Relaxed structures: InS

Sheets with different numbers of (0001) layers were taken from layered InS, stacked as in the bulk. Each sheet stands free in vacuum, and its atoms and in-plane lattice relaxed.

InS (R-3m), relaxed in rVV10 (our DFT code):
{"group": "R-3m", "cell": {"a": 3.952, "c": 24.351}, "sites": [["In", "6c", 0, 0, 0.0582], ["S", "6c", 0, 0, 0.2267]]}

InS (R-3m), relaxed in r2SCAN+D3(BJ)-ATM+SOC (our DFT code):
{"group": "R-3m", "cell": {"a": 3.88, "c": 24.527}, "sites": [["In", "6c", 0, 0, 0.0569], ["S", "6c", 0, 0, 0.2291]]}

A sheet of InS (R-3m), 1 layer, relaxed in HSE06+D3 (VASP):
4
Lattice="3.8732 0 0 -1.9366 3.3543 0 0 0 18.1918" pbc="T T F"
S 0 2.236 6.54
In 0 0 7.698
In 0 0 10.493
S 1.937 1.118 11.651

A sheet of InS (R-3m), 1 layer, relaxed in rVV10 (our DFT code):
4
Lattice="3.9354 0 0 -1.9677 3.4081 0 0 0 18.1918" pbc="T T F"
S 0 2.272 6.487
In 0 0 7.679
In 0 0 10.513
S 1.968 1.136 11.705

A sheet of InS (R-3m), 1 layer, relaxed in r2SCAN+D3(BJ) (our DFT code):
4
Lattice="3.8695 0 0 -1.9347 3.3511 0 0 0 18.1918" pbc="T T F"
S 0 2.234 6.527
In 0 0 7.7
In 0 0 10.492
S 1.935 1.117 11.665

A sheet of InS (R-3m), 1 layer, relaxed in r2SCAN+D3(BJ)-ATM+SOC (our DFT code):
4
Lattice="3.8696 0 0 -1.9348 3.3512 0 0 0 18.1918" pbc="T T F"
S 0 2.234 6.529
In 0 0 7.701
In 0 0 10.491
S 1.935 1.117 11.663

A sheet of InS (R-3m), 2 layers, relaxed in HSE06+D3 (VASP):
8
Lattice="3.8766 0 0 -1.9383 3.3572 0 0 0 26.3094" pbc="T T F"
S 0 2.238 6.439
In 0 0 7.595
In 0 0 10.389
S 1.938 1.119 11.539
S 0 0 14.77
In 1.938 1.119 15.921
In 1.938 1.119 18.714
S 0 2.238 19.87

A sheet of InS (R-3m), 2 layers, relaxed in rVV10 (our DFT code):
8
Lattice="3.9436 0 0 -1.9718 3.4152 0 0 0 26.3094" pbc="T T F"
S 0 2.277 6.483
In 0 0 7.67
In 0 0 10.505
S 1.972 1.138 11.689
S 0 0 14.62
In 1.972 1.138 15.804
In 1.972 1.138 18.639
S 0 2.277 19.826

A sheet of InS (R-3m), 2 layers, relaxed in r2SCAN+D3(BJ) (our DFT code):
8
Lattice="3.8735 0 0 -1.9368 3.3546 0 0 0 26.3094" pbc="T T F"
S 0 2.236 6.511
In 0 0 7.681
In 0 0 10.472
S 1.937 1.118 11.637
S 0 0 14.672
In 1.937 1.118 15.837
In 1.937 1.118 18.628
S 0 2.236 19.799

A sheet of InS (R-3m), 2 layers, relaxed in r2SCAN+D3(BJ)-ATM+SOC (our DFT code):
8
Lattice="3.8743 0 0 -1.9371 3.3552 0 0 0 26.3094" pbc="T T F"
S 0 2.237 6.494
In 0 0 7.664
In 0 0 10.454
S 1.937 1.118 11.619
S 0 0 14.69
In 1.937 1.118 15.856
In 1.937 1.118 18.646
S 0 2.237 19.816

A sheet of InS (R-3m), 3 layers, relaxed in HSE06+D3 (VASP):
12
Lattice="3.8767 0 0 -1.9383 3.3573 0 0 0 34.4271" pbc="T T F"
S 0 2.238 6.312
In 0 0 7.469
In 0 0 10.263
S 1.938 1.119 11.414
S 0 0 14.666
In 1.938 1.119 15.817
In 1.938 1.119 18.61
S 0 2.238 19.761
S 1.938 1.119 23.013
In 0 2.238 24.164
In 0 2.238 26.958
S 0 0 28.115

A sheet of InS (R-3m), 3 layers, relaxed in rVV10 (our DFT code):
12
Lattice="3.9461 0 0 -1.973 3.4174 0 0 0 34.4271" pbc="T T F"
S 0 2.278 6.49
In 0 0 7.676
In 0 0 10.511
S 1.973 1.139 11.694
S 0 0 14.615
In 1.973 1.139 15.796
In 1.973 1.139 18.631
S 0 2.278 19.813
S 1.973 1.139 22.733
In 0 2.278 23.916
In 0 2.278 26.751
S 0 0 27.937

A sheet of InS (R-3m), 3 layers, relaxed in r2SCAN+D3(BJ) (our DFT code):
12
Lattice="3.8749 0 0 -1.9374 3.3558 0 0 0 34.4271" pbc="T T F"
S 0 2.237 6.495
In 0 0 7.665
In 0 0 10.456
S 1.937 1.119 11.62
S 0 0 14.655
In 1.937 1.119 15.818
In 1.937 1.119 18.609
S 0 2.237 19.772
S 1.937 1.119 22.808
In 0 2.237 23.971
In 0 2.237 26.762
S 0 0 27.932

A sheet of InS (R-3m), 3 layers, relaxed in r2SCAN+D3(BJ)-ATM+SOC (our DFT code):
12
Lattice="3.8763 0 0 -1.9381 3.357 0 0 0 34.4271" pbc="T T F"
S 0 2.238 6.466
In 0 0 7.634
In 0 0 10.425
S 1.938 1.119 11.588
S 0 0 14.655
In 1.938 1.119 15.818
In 1.938 1.119 18.609
S 0 2.238 19.772
S 1.938 1.119 22.839
In 0 2.238 24.002
In 0 2.238 26.793
S 0 0 27.961

A sheet of InS (R-3m), 4 layers, relaxed in HSE06+D3 (VASP):
16
Lattice="3.8771 0 0 -1.9385 3.3576 0 0 0 42.5447" pbc="T T F"
S 0 2.238 6.224
In 0 0 7.38
In 0 0 10.174
S 1.939 1.119 11.325
S 0 0 14.567
In 1.939 1.119 15.718
In 1.939 1.119 18.51
S 0 2.238 19.661
S 1.939 1.119 22.884
In 0 2.238 24.034
In 0 2.238 26.827
S 0 0 27.977
S 0 2.238 31.22
In 0 0 32.371
In 0 0 35.165
S 1.939 1.119 36.321

A sheet of InS (R-3m), 4 layers, relaxed in rVV10 (our DFT code):
16
Lattice="3.9483 0 0 -1.9742 3.4194 0 0 0 42.5447" pbc="T T F"
S 0 2.28 6.519
In 0 0 7.703
In 0 0 10.538
S 1.974 1.14 11.719
S 0 0 14.629
In 1.974 1.14 15.809
In 1.974 1.14 18.642
S 0 2.28 19.822
S 1.974 1.14 22.723
In 0 2.28 23.902
In 0 2.28 26.736
S 0 0 27.916
S 0 2.28 30.825
In 0 0 32.006
In 0 0 34.841
S 1.974 1.14 36.026

A sheet of InS (R-3m), 4 layers, relaxed in r2SCAN+D3(BJ) (our DFT code):
16
Lattice="3.8753 0 0 -1.9377 3.3561 0 0 0 42.5447" pbc="T T F"
S 0 2.237 6.48
In 0 0 7.649
In 0 0 10.44
S 1.938 1.119 11.604
S 0 0 14.64
In 1.938 1.119 15.803
In 1.938 1.119 18.593
S 0 2.237 19.756
S 1.938 1.119 22.789
In 0 2.237 23.952
In 0 2.237 26.742
S 0 0 27.905
S 0 2.237 30.941
In 0 0 32.105
In 0 0 34.896
S 1.938 1.119 36.065

A sheet of InS (R-3m), 4 layers, relaxed in r2SCAN+D3(BJ)-ATM+SOC (our DFT code):
16
Lattice="3.8772 0 0 -1.9386 3.3578 0 0 0 42.5447" pbc="T T F"
S 0 2.239 6.437
In 0 0 7.605
In 0 0 10.395
S 1.939 1.119 11.558
S 0 0 14.624
In 1.939 1.119 15.786
In 1.939 1.119 18.577
S 0 2.239 19.739
S 1.939 1.119 22.806
In 0 2.239 23.968
In 0 2.239 26.758
S 0 0 27.921
S 0 2.239 30.987
In 0 0 32.149
In 0 0 34.94
S 1.939 1.119 36.107
